Relaxed structures from a DFT study of these cases:
- the reaction Zn* + 2 F* + 2 pyridine(g) → Zn vacancy + ZnF2(py)2(g) (py = pyridine) at a top Zn atom (originally bonded to 4 F and 1 O) on fluorinated wurtzite ZnO(10-10), with 11.9 F per nm²
- the reaction Zn(py)2* + 2 F* → Zn vacancy + ZnF2(py)2(g) (py = pyridine) at a top Zn atom (originally bonded to 4 F and 1 O) on fluorinated wurtzite ZnO(10-10), with 11.9 F per nm²
- the reaction Zn* + 2 F* → Zn vacancy + ZnF2(g) at a top Zn atom (originally bonded to 4 F and 1 O) on fluorinated wurtzite ZnO(10-10), with 11.9 F per nm²
- a top Zn atom (originally bonded to 4 F and 1 O) carrying 1 py (py = pyridine) on fluorinated wurtzite ZnO(10-10), with 11.9 F per nm²
- a top Zn atom (originally bonded to 4 F and 1 O) carrying 2 py (py = pyridine) on fluorinated wurtzite ZnO(10-10), with 11.9 F per nm²
- the reaction Zn(py)* + pyridine(g) → Zn(py)2* (py = pyridine) at a top Zn atom (originally bonded to 4 F and 1 O) on fluorinated wurtzite ZnO(10-10), with 11.9 F per nm²

They can include metastable forms and reference structures, such as a clean host or a free molecule. Learned potentials proposed many of the starting structures, and made any amorphous part.

A slab (C10F32H10N2O48Zn64), relaxed in r2SCAN+rVV10 with the first 72 atoms held:
166
Lattice="12.232 0 0 -5.4269 10.9622 0 0 0 32.5" pbc="T T F"
F 7.604 2.604 6
F 3.189 5.344 6
F -1.225 8.085 6
F 6.592 10.825 6
F 5.708 0.108 6.566
F 1.293 2.848 6.566
F 9.11 5.589 6.566
F 4.696 8.329 6.566
Zn 0.763 1.065 7.164
Zn 8.58 3.806 7.164
Zn 4.166 6.546 7.164
Zn -0.249 9.287 7.164
Zn 6.806 1.475 7.353
Zn 2.391 4.216 7.353
Zn -2.023 6.957 7.353
Zn 5.794 9.697 7.353
O 2.419 0.333 7.753
O 10.237 3.073 7.753
O 5.822 5.814 7.753
O 1.407 8.554 7.753
F 8.484 0.379 7.923
F 4.069 3.119 7.923
F -0.345 5.86 7.923
F 7.472 8.6 7.923
O 11.643 0.29 8.563
Zn 10.093 1.431 8.645
O 7.228 3.031 8.563
Zn 5.678 4.171 8.645
O 2.813 5.771 8.563
Zn 1.264 6.912 8.645
O -1.601 8.512 8.563
Zn -3.151 9.652 8.645
Zn 3.641 1.34 8.679
Zn -0.774 4.081 8.679
Zn 7.043 6.822 8.679
Zn 2.629 9.562 8.679
F 5.519 0.695 8.988
F 1.105 3.436 8.988
F 8.922 6.176 8.988
F 4.507 8.917 8.988
Zn 12.2 0.006 10.413
Zn 7.785 2.747 10.413
Zn 3.371 5.487 10.413
Zn -1.044 8.228 10.413
O 9.46 1.704 10.505
O 5.045 4.444 10.505
O 0.63 7.185 10.505
O -3.784 9.925 10.505
O 3.331 1.725 10.573
O -1.083 4.466 10.573
O 6.734 7.206 10.573
O 2.319 9.947 10.573
Zn 6.114 0.017 10.766
Zn 1.699 2.757 10.766
Zn -2.716 5.498 10.766
Zn 5.102 8.238 10.766
Zn 9.171 0.023 11.44
Zn 10.832 2.724 11.447
Zn 4.756 2.763 11.44
Zn 0.342 5.504 11.44
Zn 6.417 5.465 11.447
Zn -4.073 8.244 11.44
Zn 2.002 8.205 11.447
Zn -2.412 10.946 11.447
O 0.27 1.677 11.48
O 6.446 1.766 11.519
O 8.087 4.417 11.48
O 2.031 4.507 11.519
O -2.384 7.247 11.519
O 3.673 7.158 11.48
O -0.742 9.898 11.48
O 5.433 9.988 11.519
O 2.493 0.291 13.336
O 8.635 0.353 13.304
Zn 0.812 1.327 13.339
O 10.307 3.048 13.326
O 4.238 3.1 13.322
Zn 8.607 4.044 13.343
O 5.917 5.779 13.339
Zn 4.27 6.861 13.323
O 1.476 8.518 13.329
O 7.646 8.632 13.309
Zn -0.202 9.546 13.347
Zn 6.967 1.396 13.382
Zn 2.577 4.145 13.365
O -0.191 5.818 13.361
Zn -1.846 6.871 13.363
Zn 5.969 9.684 13.396
Zn 7.355 6.859 14.008
Zn 3.931 1.357 14.099
O 5.558 0.309 14.246
O 1.145 3.06 14.172
Zn -0.515 4.092 14.206
O 2.932 5.84 14.245
O 8.971 5.801 14.22
O 4.566 8.587 14.212
Zn 2.862 9.613 14.216
Zn 9.981 1.366 14.332
O 7.209 3.094 14.306
Zn 1.252 6.784 14.254
O -1.596 8.547 14.317
O 11.704 0.378 14.403
Zn 5.532 4.136 14.431
Zn -3.272 9.622 14.409
F 6.811 7.502 15.821
F 3.257 1.832 15.901
F -1.401 4.275 15.999
O 2.342 10.003 16.042
O 9.298 1.642 16.137
Zn 1.53 2.944 16.087
F 1.373 4.931 16.146
Zn 9.171 5.38 16.104
F 0.734 7.488 16.105
Zn 4.917 8.138 16.073
Zn 0.58 10.844 16.13
Zn 7.749 2.805 16.178
Zn 3.287 5.51 16.2
Zn -1.084 8.323 16.16
Zn 0.155 0.227 16.264
O 4.907 4.42 16.258
O -3.772 9.943 16.299
F -2.576 7.178 16.85
F 5.458 9.898 16.84
F 6.162 1.758 16.857
O 3.638 7.184 17.03
O 0.272 1.948 17.135
O 7.924 4.446 17.09
O -0.661 9.841 17.127
Zn 2.217 8.422 17.242
Zn 3.578 10.937 17.28
Zn 10.582 2.394 17.357
Zn 7.966 8.332 17.422
Zn 4.464 2.842 17.511
Zn 6.249 5.194 17.605
Zn -2.345 10.607 17.599
F 2.559 3.519 17.855
F 6.838 6.989 18.255
F 3.774 1.228 18.425
F 10.016 0.902 18.609
F 2.709 9.734 18.603
Zn 0.716 3.269 18.797
F -3.277 9.301 18.803
F -1.262 3.431 18.898
F 5.298 4.035 18.863
H -1.268 5.46 18.854
C -0.374 6.012 19.103
N 0.757 5.286 19.167
H -1.335 7.917 19.285
C -0.401 7.372 19.356
H 2.801 5.295 19.482
C 1.904 5.905 19.479
C 0.785 8.012 19.698
C 1.958 7.262 19.759
H 11.591 1.027 19.939
H 0.81 9.076 19.891
H 2.903 7.726 20
N 1.209 1.929 20.185
C 0.326 0.942 20.425
H 3.111 2.677 20.494
C 2.427 1.876 20.743
C -4.781 10.826 21.229
H 6.723 10.041 21.376
C 2.808 0.831 21.566
C -3.52 10.767 21.806
H 3.806 0.82 21.984
H -3.24 9.923 22.424

A slab (C10F32H10N2O48Zn64), relaxed in r2SCAN+rVV10 with the first 72 atoms held:
166
Lattice="12.232 0 0 -5.4269 10.9622 0 0 0 32.5" pbc="T T F"
F 7.604 2.604 6
F 3.189 5.344 6
F -1.225 8.085 6
F 6.592 10.825 6
F 5.708 0.108 6.566
F 1.293 2.848 6.566
F 9.11 5.589 6.566
F 4.696 8.329 6.566
Zn 0.763 1.065 7.164
Zn 8.58 3.806 7.164
Zn 4.166 6.546 7.164
Zn -0.249 9.287 7.164
Zn 6.806 1.475 7.353
Zn 2.391 4.216 7.353
Zn -2.023 6.957 7.353
Zn 5.794 9.697 7.353
O 2.419 0.333 7.753
O 10.237 3.073 7.753
O 5.822 5.814 7.753
O 1.407 8.554 7.753
F 8.484 0.379 7.923
F 4.069 3.119 7.923
F -0.345 5.86 7.923
F 7.472 8.6 7.923
O 11.643 0.29 8.563
Zn 10.093 1.431 8.645
O 7.228 3.031 8.563
Zn 5.678 4.171 8.645
O 2.813 5.771 8.563
Zn 1.264 6.912 8.645
O -1.601 8.512 8.563
Zn -3.151 9.652 8.645
Zn 3.641 1.34 8.679
Zn -0.774 4.081 8.679
Zn 7.043 6.822 8.679
Zn 2.629 9.562 8.679
F 5.519 0.695 8.988
F 1.105 3.436 8.988
F 8.922 6.176 8.988
F 4.507 8.917 8.988
Zn 12.2 0.006 10.413
Zn 7.785 2.747 10.413
Zn 3.371 5.487 10.413
Zn -1.044 8.228 10.413
O 9.46 1.704 10.505
O 5.045 4.444 10.505
O 0.63 7.185 10.505
O -3.784 9.925 10.505
O 3.331 1.725 10.573
O -1.083 4.466 10.573
O 6.734 7.206 10.573
O 2.319 9.947 10.573
Zn 6.114 0.017 10.766
Zn 1.699 2.757 10.766
Zn -2.716 5.498 10.766
Zn 5.102 8.238 10.766
Zn 9.171 0.023 11.44
Zn 10.832 2.724 11.447
Zn 4.756 2.763 11.44
Zn 0.342 5.504 11.44
Zn 6.417 5.465 11.447
Zn -4.073 8.244 11.44
Zn 2.002 8.205 11.447
Zn -2.412 10.946 11.447
O 0.27 1.677 11.48
O 6.446 1.766 11.519
O 8.087 4.417 11.48
O 2.031 4.507 11.519
O -2.384 7.247 11.519
O 3.673 7.158 11.48
O -0.742 9.898 11.48
O 5.433 9.988 11.519
O 2.45 0.305 13.302
O 8.668 0.361 13.334
O 4.199 3.135 13.292
Zn 8.645 4.044 13.323
O -0.186 5.837 13.335
O 5.883 5.78 13.303
Zn 4.193 6.797 13.347
O 1.514 8.554 13.319
O 7.645 8.586 13.342
Zn -0.167 9.573 13.347
Zn 0.779 1.354 13.365
Zn 7.015 1.413 13.378
O 10.311 3.01 13.351
Zn 2.52 4.157 13.389
Zn -1.826 6.927 13.367
Zn 5.969 9.64 13.384
Zn 3.866 1.386 14.011
Zn -0.524 4.108 14.149
Zn 7.304 6.84 14.061
Zn 2.991 9.561 14.1
O 5.532 0.396 14.184
O 8.971 5.814 14.173
O 4.61 8.482 14.246
O 11.694 0.342 14.341
O 1.134 3.084 14.289
O 7.251 3.114 14.325
Zn 5.556 4.118 14.319
O 2.816 5.823 14.33
O -1.55 8.596 14.311
Zn 1.145 6.881 14.383
Zn -3.234 9.619 14.394
Zn 9.996 1.344 14.465
F 2.087 10.149 15.831
F 3.277 1.78 15.864
F -1.203 4.438 15.99
Zn 9.366 5.47 16.012
F 6.666 6.983 15.969
Zn 5.692 0.119 16.085
Zn 1.412 2.674 16.18
Zn 7.784 2.94 16.196
O 5.059 4.463 16.154
Zn 3.452 5.61 16.168
O 0.667 7.366 16.166
Zn 4.997 8.263 16.217
Zn -0.932 8.38 16.192
O -3.729 9.948 16.229
F 4.693 10.268 16.175
O 9.26 1.745 16.25
Zn 6.78 10.869 16.251
F -2.574 7.28 16.787
F 6.212 1.858 16.917
O 0.178 1.62 17.072
F 2.444 4.096 17.056
O 3.663 7.249 17.071
Zn 2.023 8.212 17.129
O -0.8 10.015 17.131
O 8.127 4.579 17.154
Zn 8.771 0.136 17.351
Zn 4.431 3.061 17.431
Zn 6.343 5.391 17.38
F 6.277 9.088 17.529
Zn -2.463 10.867 17.538
Zn 10.705 2.225 17.564
Zn -4.119 8.443 17.564
F 3.546 1.62 18.348
F 2.367 9.716 18.301
F 7.501 6.745 18.525
H -0.349 5.156 18.554
F 5.359 4.284 18.703
F 9.771 0.912 18.79
F 10.329 3.645 18.758
Zn 8.961 5.071 18.908
F -3.323 9.672 18.864
C -0.514 6.083 19.084
H 1.542 6.644 19.154
N -1.789 6.359 19.414
C 0.527 6.936 19.407
H 8.677 2.41 19.938
C -2.053 7.505 20.06
C 0.25 8.132 20.057
N 7.82 4.255 20.339
H -3.092 7.701 20.292
H 1.045 8.834 20.274
C -1.067 8.419 20.384
C 7.891 2.92 20.485
H 6.83 6.002 20.803
H -1.348 9.349 20.858
C 6.871 4.936 20.994
C 7.003 2.229 21.29
H 7.086 1.153 21.362
C 5.966 4.314 21.834
C 6.025 2.935 21.976
H 5.211 4.902 22.337
H 5.311 2.418 22.605

A molecule (C10F2H10N2Zn), relaxed in r2SCAN+rVV10:
25
C10F2H10N2Zn
Zn 1.098 0.994 -0.813
F 1.531 2.334 0.359
F 1.315 0.242 -2.47
N 1.657 -0.635 0.347
C 1.795 -1.842 -0.212
C 2.215 -2.943 0.516
C 2.505 -2.779 1.864
C 2.373 -1.521 2.437
C 1.947 -0.47 1.642
H 1.571 -1.884 -1.273
H 2.316 -3.905 0.032
H 2.836 -3.622 2.46
H 2.6 -1.353 3.481
H 1.84 0.545 2.011
N -0.96 1.267 -0.862
C -1.554 2.067 0.03
C -2.916 2.314 -0.002
C -3.68 1.716 -0.995
C -3.056 0.896 -1.926
C -1.689 0.697 -1.828
H -0.888 2.513 0.761
H -3.365 2.967 0.735
H -4.748 1.89 -1.046
H -3.616 0.421 -2.721
H -1.127 0.09 -2.529
